Relaxed structures: Pmn21 Cu2MgSiS4(010) on I-42m Cu2CdSnTe4(103)

3 cells of Cu2MgSiS4(010) on 2 of Cu2CdSnTe4(103), with [001] along [010]; the film is strained by +1.0% and −0.7% in the plane and +0.1% along its normal. The learned potential PET-MAD placed the film on the substrate, for up to three pairs of terminations. DFT then relaxed up to 6 Å on each side of the interface, with the rest of the substrate held and the rest of the film rigid, and the same atoms of each slab alone.

The interface (14 Cd, 64 Cu, 18 Mg, 72 S, 18 Si, 14 Sn and 56 Te atoms), relaxed in r2SCAN+rVV10:
256
Lattice="6.2137 0 0 0 22.3611 0 0 0 56" pbc="T T F"
Te 1.704 10.613 6.866
Te 4.811 21.793 6.866
Te 2.059 6.032 7.513
Te 5.166 17.212 7.513
Cu 3.161 0.994 7.744
Cu 0.054 12.175 7.744
Cd 0.623 8.283 8.103
Cd 3.73 19.463 8.103
Te 1.32 2.346 8.586
Te 4.426 13.527 8.586
Cu 0.397 4.835 8.856
Cu 3.503 16.015 8.856
Sn 3.196 11.078 9.168
Sn 0.089 22.259 9.168
Cu 2.873 6.762 9.825
Te 4.614 8.734 9.77
Cu 5.98 17.943 9.825
Te 1.507 19.915 9.77
Te 4.584 4.821 10.316
Te 1.477 16.002 10.316
Cd 3.106 2.44 10.816
Cd 6.213 13.62 10.816
Te 4.671 0.176 11.446
Te 1.564 11.356 11.446
Cu 6.201 9.332 11.703
Cu 3.094 20.513 11.703
Te 1.541 7.305 11.961
Te 4.648 18.486 11.961
Sn 0 5.052 12.572
Sn 3.107 16.233 12.572
Te 1.541 2.799 13.183
Te 4.648 13.98 13.183
Cu 0 0.757 13.43
Cu 3.107 11.937 13.43
Te 4.673 9.916 13.691
Te 1.566 21.097 13.691
Cd 3.107 7.642 14.288
Cd 0 18.823 14.288
Te 4.673 5.368 14.885
Te 1.566 16.549 14.885
Cu 3.107 3.347 15.146
Cu 0 14.527 15.146
Te 4.648 1.305 15.393
Te 1.541 12.485 15.393
Sn 0 10.232 16.004
Sn 3.107 21.413 16.004
Te 1.541 7.979 16.615
Te 4.648 19.16 16.615
Cu 0 5.937 16.862
Cu 3.107 17.117 16.862
Te 1.566 3.916 17.123
Te 4.673 15.096 17.123
Cd 0 1.641 17.72
Cd 3.107 12.822 17.72
Te 4.673 10.548 18.317
Te 1.566 21.728 18.317
Cu 3.107 8.527 18.578
Cu 0 19.707 18.578
Te 4.648 6.484 18.825
Te 1.541 17.665 18.825
Sn 3.107 4.231 19.436
Sn 0 15.412 19.436
Te 4.648 1.978 20.046
Te 1.541 13.159 20.046
Cu 0 11.117 20.294
Cu 3.107 22.297 20.294
Te 1.566 9.095 20.554
Te 4.673 20.276 20.554
Cd 0 6.821 21.151
Cd 3.107 18.002 21.151
Te 1.566 4.547 21.749
Te 4.673 15.728 21.749
Cu 0 2.526 22.009
Cu 3.107 13.707 22.009
Te 1.541 0.484 22.256
Te 4.648 11.664 22.256
Sn 3.107 9.411 22.867
Sn 0 20.592 22.867
Te 4.648 7.158 23.478
Te 1.541 18.339 23.478
Cu 3.107 5.116 23.725
Cu 0 16.297 23.725
Te 4.673 3.095 23.986
Te 1.566 14.275 23.986
Cd 3.107 0.821 24.583
Cd 0 12.001 24.583
Te 4.587 20.84 25.118
Te 1.621 9.761 25.222
Cu 0.039 7.745 25.393
Cu 3.061 18.805 25.47
Te 1.541 5.684 25.618
Te 4.638 16.8 25.692
Sn 0.005 3.433 26.299
Sn 3.051 14.598 26.376
Te 1.479 1.109 26.84
Te 4.671 12.327 26.955
Cu 6.142 21.382 27.005
Cu 3.103 10.324 27.275
Te 4.815 8.402 27.415
Te 1.455 19.391 27.369
Cd 3.364 6.042 27.751
Cu 3.473 1.787 28.123
Cd 6.078 17.144 28.182
Cu 0.429 12.592 28.543
Te 4.793 3.815 28.634
Te 1.53 14.851 28.697
Te 4.656 22.088 28.87
Te 1.893 10.713 29.513
Sn 0.342 8.424 29.604
Te 3.676 17.7 29.614
Sn 2.68 20.35 29.828
Te 1.595 5.963 29.882
S 5.212 9.325 31.834
Cu 2.945 9.692 31.842
S 5.627 13.459 31.82
S 5.43 1.936 31.954
S 5.764 16.871 31.989
Cu 2.865 6.041 32.122
S 5.142 5.981 32.09
Cu 3.506 17.028 32.091
S 5.475 20.835 32.078
Cu 3.235 20.78 32.41
Cu 3.524 13.291 32.502
Cu 3.315 2.163 32.572
S 2.345 15.161 32.815
S 2.116 0.297 32.886
Si 6.155 0.244 33.023
S 1.886 7.923 32.959
Mg 6.18 11.405 32.993
Si 0.176 15.113 32.963
Mg 6.069 3.958 33.144
Si 5.956 7.658 33.055
S 2.447 11.467 33.239
S 2.337 4.062 33.259
S 2.552 18.799 33.284
Mg 0.082 18.874 33.263
S 5.711 15.091 35.009
Mg 3.102 0.246 35.143
S 5.569 0.255 35.091
Mg 2.96 7.708 35.14
S 5.42 7.777 35.107
Mg 3.243 15.154 35.099
Si 3.033 4 35.294
Si 3.122 11.432 35.283
S 5.271 11.422 35.283
Si 3.163 18.846 35.33
S 5.175 3.999 35.411
S 5.295 18.846 35.478
Cu 0.025 2.13 36.215
Cu 6.194 5.894 36.193
Cu 0.055 9.6 36.235
Cu 0.097 13.24 36.236
Cu 0.105 16.936 36.226
Cu 0.082 20.763 36.224
S 2.3 2.271 36.32
S 2.256 5.7 36.337
S 2.321 9.751 36.334
S 2.385 13.159 36.302
S 2.383 17.119 36.319
S 2.354 20.57 36.315
S 5.441 1.961 38.374
S 5.439 5.984 38.373
S 5.441 9.415 38.374
S 5.439 13.437 38.373
S 5.441 16.869 38.374
S 5.439 20.891 38.373
Cu 3.168 2.139 38.472
Cu 3.162 5.805 38.474
Cu 3.168 9.592 38.472
Cu 3.162 13.259 38.474
Cu 3.168 17.046 38.472
Cu 3.162 20.713 38.474
S 2.136 0.246 39.29
S 2.136 7.7 39.29
S 2.136 15.153 39.29
Si 6.209 0.245 39.396
Si 6.209 7.699 39.396
Si 6.209 15.152 39.396
S 2.451 3.971 39.648
Mg 6.205 3.973 39.56
S 2.451 11.425 39.648
Mg 6.205 11.426 39.56
S 2.451 18.879 39.648
Mg 6.205 18.88 39.56
S 5.558 0.245 41.433
S 5.558 7.699 41.433
S 5.558 15.153 41.433
Mg 3.097 0.244 41.522
Mg 3.097 7.698 41.522
Mg 3.097 15.152 41.522
Si 3.103 3.972 41.685
Si 3.103 11.426 41.685
Si 3.103 18.88 41.685
S 5.243 3.973 41.79
S 5.243 11.426 41.79
S 5.243 18.88 41.79
Cu 0.056 2.081 42.607
Cu 0.058 5.864 42.608
Cu 0.056 9.534 42.607
Cu 0.058 13.317 42.608
Cu 0.056 16.988 42.607
Cu 0.058 20.771 42.608
S 2.333 2.258 42.707
S 2.333 5.686 42.709
S 2.333 9.711 42.707
S 2.333 13.139 42.709
S 2.333 17.165 42.707
S 2.333 20.593 42.709
S 5.431 5.975 44.749
S 5.431 13.429 44.749
S 5.431 20.882 44.749
S 5.431 1.974 44.751
S 5.431 9.428 44.751
S 5.431 16.882 44.751
Cu 3.153 2.152 44.87
Cu 3.151 5.797 44.869
Cu 3.153 9.605 44.87
Cu 3.151 13.251 44.869
Cu 3.153 17.059 44.87
Cu 3.151 20.704 44.869
S 2.135 0.247 45.641
S 2.135 7.701 45.641
S 2.135 15.154 45.641
Si 6.212 0.247 45.744
Si 6.212 7.701 45.744
Si 6.212 15.155 45.744
Mg 0 3.974 45.969
Mg 0 11.428 45.969
Mg 0 18.881 45.969
S 2.47 3.975 46.054
S 2.47 11.429 46.054
S 2.47 18.883 46.054
S 5.532 0.244 47.781
S 5.532 7.697 47.781
S 5.532 15.151 47.781
Mg 3.035 0.244 47.917
Mg 3.035 7.698 47.917
Mg 3.035 15.152 47.917
Si 3.101 3.972 48.127
Si 3.101 11.426 48.127
Si 3.101 18.879 48.127
S 5.268 3.971 48.262
S 5.268 11.424 48.262
S 5.268 18.878 48.262
Cu 0.31 2.127 48.449
Cu 0.31 9.58 48.449
Cu 0.31 17.034 48.449
Cu 0.309 5.812 48.454
Cu 0.309 13.266 48.454
Cu 0.309 20.72 48.454
S 2.394 2.254 49.158
S 2.395 5.688 49.16
S 2.394 9.708 49.158
S 2.395 13.142 49.16
S 2.394 17.161 49.158
S 2.395 20.596 49.16

The strained slab of Pmn21 Cu2MgSiS4(010) alone (36 Cu, 18 Mg, 72 S and 18 Si atoms), relaxed in r2SCAN+rVV10:
144
Lattice="6.2137 0 0 0 22.3611 0 0 0 30.24" pbc="T T F"
S 5.501 1.955 6.5
S 5.502 5.965 6.499
S 5.501 9.409 6.5
S 5.502 13.418 6.499
S 5.501 16.863 6.5
S 5.502 20.872 6.499
Cu 3.399 2.069 7.174
Cu 3.399 5.851 7.174
Cu 3.399 9.523 7.174
Cu 3.399 13.304 7.174
Cu 3.399 16.977 7.174
Cu 3.399 20.758 7.174
S 2.163 0.233 7.398
S 2.163 7.687 7.398
S 2.163 15.14 7.398
Si 6.198 0.233 7.533
Si 6.198 7.687 7.533
Si 6.198 15.141 7.533
Mg 6.15 3.96 7.734
Mg 6.15 11.414 7.734
Mg 6.15 18.867 7.734
S 2.43 3.96 7.864
S 2.43 11.414 7.864
S 2.43 18.867 7.864
S 5.594 0.232 9.605
S 5.594 7.686 9.605
S 5.594 15.14 9.605
Mg 3.12 0.233 9.686
Mg 3.12 7.687 9.686
Mg 3.12 15.14 9.686
Si 3.108 3.96 9.907
Si 3.108 11.413 9.907
Si 3.108 18.867 9.907
S 5.246 3.959 9.999
S 5.246 11.413 9.999
S 5.246 18.866 9.999
Cu 0.059 2.069 10.795
Cu 0.058 5.849 10.795
Cu 0.059 9.522 10.795
Cu 0.058 13.303 10.795
Cu 0.059 16.976 10.795
Cu 0.058 20.757 10.795
S 2.334 2.235 10.903
S 2.334 5.684 10.903
S 2.334 9.689 10.903
S 2.334 13.138 10.903
S 2.334 17.142 10.903
S 2.334 20.592 10.903
S 5.446 1.946 12.952
Cu 3.172 2.124 13.05
S 5.443 5.968 12.951
S 5.446 9.4 12.952
Cu 3.172 9.577 13.05
S 5.443 13.422 12.951
S 5.446 16.853 12.952
Cu 3.172 17.031 13.05
S 5.443 20.876 12.951
Cu 3.166 5.79 13.052
Cu 3.166 13.244 13.052
Cu 3.166 20.697 13.052
S 2.141 0.231 13.868
S 2.141 7.684 13.868
S 2.141 15.138 13.868
Si 0 0.23 13.974
Si 0 7.683 13.974
Si 0 15.137 13.974
Mg 6.209 3.957 14.137
Mg 6.209 11.411 14.137
Mg 6.209 18.865 14.137
S 2.455 3.956 14.226
S 2.455 11.41 14.226
S 2.455 18.863 14.226
S 5.562 0.23 16.011
S 5.562 7.684 16.011
S 5.562 15.137 16.011
Mg 3.102 0.229 16.1
Mg 3.102 7.683 16.1
Mg 3.102 15.136 16.1
Si 3.107 3.957 16.262
Si 3.107 11.411 16.262
Si 3.107 18.864 16.262
S 5.247 3.957 16.368
S 5.247 11.411 16.368
S 5.247 18.865 16.368
Cu 0.06 2.066 17.185
Cu 0.062 5.848 17.186
Cu 0.06 9.519 17.185
Cu 0.062 13.302 17.186
Cu 0.06 16.973 17.185
Cu 0.062 20.756 17.186
S 2.337 2.242 17.284
S 2.337 5.67 17.286
S 2.337 9.696 17.284
S 2.337 13.124 17.286
S 2.337 17.15 17.284
S 2.337 20.578 17.286
S 5.435 1.959 19.328
S 5.435 5.96 19.327
S 5.435 9.413 19.328
S 5.435 13.413 19.327
S 5.435 16.866 19.328
S 5.435 20.867 19.327
Cu 3.157 2.136 19.448
Cu 3.155 5.782 19.447
Cu 3.157 9.59 19.448
Cu 3.155 13.235 19.447
Cu 3.157 17.044 19.448
Cu 3.155 20.689 19.447
S 2.139 0.232 20.218
S 2.139 7.685 20.218
S 2.139 15.139 20.218
Si 0.002 0.232 20.322
Si 0.002 7.686 20.322
Si 0.002 15.139 20.322
Mg 0.004 3.959 20.546
Mg 0.004 11.413 20.546
Mg 0.004 18.866 20.546
S 2.474 3.96 20.631
S 2.474 11.414 20.631
S 2.474 18.867 20.631
S 5.536 0.228 22.359
S 5.536 7.682 22.359
S 5.536 15.136 22.359
Mg 3.039 0.229 22.495
Mg 3.039 7.683 22.495
Mg 3.039 15.136 22.495
Si 3.105 3.957 22.705
Si 3.105 11.41 22.705
Si 3.105 18.864 22.705
S 5.273 3.955 22.84
S 5.273 11.409 22.84
S 5.273 18.863 22.84
Cu 0.314 2.111 23.027
Cu 0.313 5.797 23.031
Cu 0.314 9.565 23.027
Cu 0.313 13.251 23.031
Cu 0.314 17.019 23.027
Cu 0.313 20.704 23.031
S 2.399 2.239 23.736
S 2.399 5.673 23.738
S 2.399 9.692 23.736
S 2.399 13.127 23.738
S 2.399 17.146 23.736
S 2.399 20.581 23.738

The interface (14 Cd, 64 Cu, 18 Mg, 72 S, 18 Si, 14 Sn and 56 Te atoms), relaxed in r2SCAN+rVV10:
256
Lattice="6.2137 0 0 0 22.3611 0 0 0 56" pbc="T T F"
Te 1.472 2.06 6.712
Te 4.579 13.241 6.712
Te 4.787 8.698 7.631
Te 1.68 19.879 7.631
Sn 3.618 11.103 7.955
Sn 0.511 22.284 7.955
Te 4.827 4.77 8.355
Te 1.721 15.95 8.355
Cu 3.52 6.879 8.815
Cu 0.414 18.059 8.815
Cd 3.135 2.615 8.931
Cd 0.028 13.795 8.931
Te 4.58 0.194 9.645
Te 1.473 11.374 9.645
Cu 6.072 9.339 9.783
Cu 2.965 20.52 9.783
Te 1.473 7.332 10.179
Te 4.58 18.513 10.179
Sn 0 5.025 10.729
Sn 3.106 16.205 10.729
Te 1.571 2.794 11.323
Te 4.678 13.975 11.323
Cu 6.206 0.772 11.576
Cu 3.1 11.953 11.576
Te 4.654 9.921 11.862
Te 1.548 21.101 11.862
Cd 3.107 7.642 12.449
Cd 0 18.823 12.449
Te 4.673 5.368 13.046
Te 1.566 16.549 13.046
Cu 3.107 3.347 13.307
Cu 0 14.527 13.307
Te 4.648 1.305 13.554
Te 1.541 12.485 13.554
Sn 0 10.232 14.165
Sn 3.107 21.413 14.165
Te 1.541 7.979 14.776
Te 4.648 19.16 14.776
Cu 0 5.937 15.023
Cu 3.107 17.117 15.023
Te 1.566 3.916 15.284
Te 4.673 15.096 15.284
Cd 0 1.641 15.881
Cd 3.107 12.822 15.881
Te 4.673 10.548 16.478
Te 1.566 21.728 16.478
Cu 3.107 8.527 16.739
Cu 0 19.707 16.739
Te 4.648 6.484 16.986
Te 1.541 17.665 16.986
Sn 3.107 4.231 17.597
Sn 0 15.412 17.597
Te 4.648 1.978 18.208
Te 1.541 13.159 18.208
Cu 0 11.117 18.455
Cu 3.107 22.297 18.455
Te 1.566 9.095 18.716
Te 4.673 20.276 18.716
Cd 0 6.821 19.313
Cd 3.107 18.002 19.313
Te 1.566 4.547 19.91
Te 4.673 15.728 19.91
Cu 0 2.526 20.171
Cu 3.107 13.707 20.171
Te 1.541 0.484 20.418
Te 4.648 11.664 20.418
Sn 3.107 9.411 21.029
Sn 0 20.592 21.029
Te 4.648 7.158 21.64
Te 1.541 18.339 21.64
Cu 3.107 5.116 21.887
Cu 0 16.297 21.887
Te 4.673 3.095 22.148
Te 1.566 14.275 22.148
Cd 3.107 0.821 22.745
Cd 0 12.001 22.745
Te 1.566 9.727 23.342
Te 4.673 20.908 23.342
Cu 0 7.706 23.603
Cu 3.107 18.886 23.603
Te 1.541 5.664 23.85
Te 4.648 16.844 23.85
Sn 0 3.411 24.461
Sn 3.107 14.591 24.461
Te 4.648 12.33 25.01
Te 1.558 1.208 25.162
Cu 3.151 10.271 25.259
Cu 6.131 21.587 25.385
Te 1.463 19.496 25.499
Te 4.706 8.252 25.567
Cd 3.135 5.974 26.197
Cd 6.191 17.205 26.212
Te 1.491 14.823 26.702
Te 4.654 3.683 26.828
Cu 6.062 12.858 27.04
Te 1.591 10.942 27.159
Te 4.476 22.083 27.341
Cu 2.884 1.799 27.358
Sn 0.263 8.547 27.719
Sn 3.035 19.694 27.773
Cu 3.497 14.908 28.174
Cu 0.383 4.034 28.381
Te 4.399 17.328 28.412
Te 1.629 6.251 28.63
Cd 3.832 11.634 28.692
Te 5.375 13.785 29.297
Cd 6.133 0.1 29.576
Te 1.624 2.279 29.635
Te 4.927 9.315 29.826
Te 1.348 20.003 29.986
Cu 3.308 7.378 30.08
Cu 5.462 18.681 30.24
Cu 1.841 3.544 32.033
S 4.079 3.821 31.955
S 4.221 22.222 31.98
S 4.236 18.817 32.128
S 3.827 11.45 32.215
S 3.913 7.203 32.265
S 3.894 14.881 32.261
Cu 1.941 18.816 32.283
Cu 2.056 0.02 32.533
Cu 1.741 7.329 32.664
Cu 1.711 11.236 32.777
Cu 1.754 14.935 32.794
S 0.696 5.404 32.886
S 0.563 13.102 33.019
Si 4.754 5.428 33.123
Mg 4.791 1.894 33.242
Mg 4.665 9.369 33.197
Si 4.61 13.142 33.223
S 0.835 20.6 33.246
Si 4.91 20.571 33.164
S 1.054 1.858 33.401
S 0.913 9.265 33.409
Mg 4.816 16.8 33.396
S 1.058 16.97 33.377
S 4.172 5.514 35.191
Mg 1.697 5.573 35.153
S 4.183 20.565 35.182
Mg 1.62 13.05 35.273
S 4.095 13.073 35.301
Si 1.702 1.898 35.437
Si 1.69 16.838 35.437
S 3.844 1.871 35.5
Si 1.645 9.287 35.451
S 3.789 9.291 35.501
Mg 1.754 20.552 35.468
S 3.82 16.839 35.605
Cu 4.821 7.41 36.34
Cu 4.861 0.031 36.389
Cu 4.88 3.706 36.395
S 0.899 7.553 36.446
Cu 4.807 11.162 36.353
Cu 4.844 14.942 36.373
S 0.902 15.11 36.437
Cu 4.849 18.731 36.373
S 0.908 0.221 36.507
S 0.941 3.618 36.45
S 0.874 11.01 36.463
S 0.897 18.514 36.499
S 4.009 3.893 38.522
S 4.011 7.324 38.522
S 4.009 11.347 38.522
S 4.011 14.778 38.522
S 4.009 18.8 38.522
S 4.011 22.232 38.522
Cu 1.738 0.048 38.62
Cu 1.732 3.715 38.623
Cu 1.738 7.502 38.62
Cu 1.732 11.168 38.623
Cu 1.738 14.955 38.62
Cu 1.732 18.622 38.623
S 0.707 5.609 39.438
S 0.707 13.063 39.438
S 0.707 20.516 39.438
Si 4.779 5.608 39.544
Si 4.779 13.062 39.544
Si 4.779 20.515 39.544
Mg 4.775 1.882 39.708
Mg 4.775 9.335 39.708
Mg 4.775 16.789 39.708
S 1.021 1.88 39.796
S 1.021 9.334 39.796
S 1.021 16.788 39.796
S 4.128 5.608 41.581
S 4.128 13.062 41.581
S 4.128 20.515 41.581
Mg 1.668 5.607 41.67
Mg 1.668 13.061 41.67
Mg 1.668 20.515 41.67
Si 1.673 1.881 41.833
Si 1.673 9.335 41.833
Si 1.673 16.789 41.833
S 3.813 1.882 41.938
S 3.813 9.335 41.938
S 3.813 16.789 41.938
Cu 4.842 3.773 42.756
Cu 4.84 7.444 42.755
Cu 4.842 11.227 42.756
Cu 4.84 14.897 42.755
Cu 4.842 18.68 42.756
Cu 4.84 22.351 42.755
S 0.903 0.167 42.855
S 0.903 3.595 42.857
S 0.903 7.621 42.855
S 0.903 11.048 42.857
S 0.903 15.074 42.855
S 0.903 18.502 42.857
S 4.001 3.884 44.898
S 4.002 7.337 44.899
S 4.001 11.338 44.898
S 4.002 14.791 44.899
S 4.001 18.792 44.898
S 4.002 22.245 44.899
Cu 1.723 0.061 45.018
Cu 1.722 3.706 45.018
Cu 1.723 7.515 45.018
Cu 1.722 11.16 45.018
Cu 1.723 14.968 45.018
Cu 1.722 18.613 45.018
S 0.705 5.61 45.789
S 0.705 13.063 45.789
S 0.705 20.517 45.789
Si 4.782 5.61 45.893
Si 4.782 13.064 45.893
Si 4.782 20.518 45.893
Mg 4.784 1.883 46.117
Mg 4.784 9.337 46.117
Mg 4.784 16.791 46.117
S 1.04 1.885 46.202
S 1.04 9.338 46.202
S 1.04 16.792 46.202
S 4.102 5.607 47.929
S 4.102 13.06 47.929
S 4.102 20.514 47.929
Mg 1.605 5.607 48.066
Mg 1.605 13.061 48.066
Mg 1.605 20.515 48.066
Si 1.671 1.881 48.276
Si 1.671 9.335 48.276
Si 1.671 16.788 48.276
S 3.839 1.88 48.41
S 3.839 9.333 48.41
S 3.839 16.787 48.41
Cu 5.094 0.036 48.597
Cu 5.093 3.721 48.602
Cu 5.094 7.489 48.597
Cu 5.093 11.175 48.602
Cu 5.094 14.943 48.597
Cu 5.093 18.629 48.602
S 0.965 0.163 49.306
S 0.965 3.598 49.309
S 0.965 7.617 49.306
S 0.965 11.051 49.309
S 0.965 15.071 49.306
S 0.965 18.505 49.309
